Relaxed surfaces of B2Se3 (R32)

Miller indices refer to the conventional cell with roughly a = 11.5 Å, c = 11.7 Å. A slab's termination, or an adsorbate's site, needn't be the most stable one. Unless it was free, the lattice is the bulk crystal's, which may come from another functional.

A (0001) slab (18 B and 27 Se atoms), relaxed in r2SCAN:
45
Lattice="11.5788 0 0 5.7894 10.0276 0 0 0 22.4218" pbc="T T F"
Se 7.542 -0.001 6.989
Se 4.575 1.708 6.986
B 6.497 1.66 6.989
Se 7.813 3.108 6.986
Se 2.018 3.496 6.989
B 3.979 3.57 6.989
B 6.892 4.797 6.989
Se 4.981 5.212 6.986
B 12.68 5.231 7.041
Se 7.808 6.532 6.989
B 9.769 6.458 7.041
B 12.288 8.366 7.041
Se 10.769 4.816 7.06
Se 13.603 6.918 7.06
Se 10.365 8.321 7.06
B 9.769 0.229 11.149
B 1.103 1.453 11.149
Se 10.771 1.87 11.124
B 6.496 8.346 11.149
Se 16.152 8.393 11.124
Se 7.813 9.792 11.124
Se 7.809 0.156 11.211
Se 2.02 3.187 11.211
Se 7.539 6.685 11.211
Se 4.982 1.472 11.298
B 6.892 1.889 11.272
B 3.979 3.114 11.272
Se 7.813 3.578 11.298
Se 4.573 4.977 11.298
B 6.496 5.024 11.272
Se 2.023 0.235 15.436
Se 10.364 1.635 15.436
B 12.287 1.682 15.433
Se 13.332 3.343 15.433
Se 10.365 5.049 15.362
B 12.288 5.004 15.381
Se 13.603 6.452 15.362
Se 7.808 6.838 15.433
B 9.769 6.912 15.381
B 12.68 8.139 15.381
Se 4.981 8.158 15.436
B 6.892 8.573 15.433
Se 10.769 8.554 15.362
B 15.558 9.8 15.433
Se 13.596 9.874 15.433
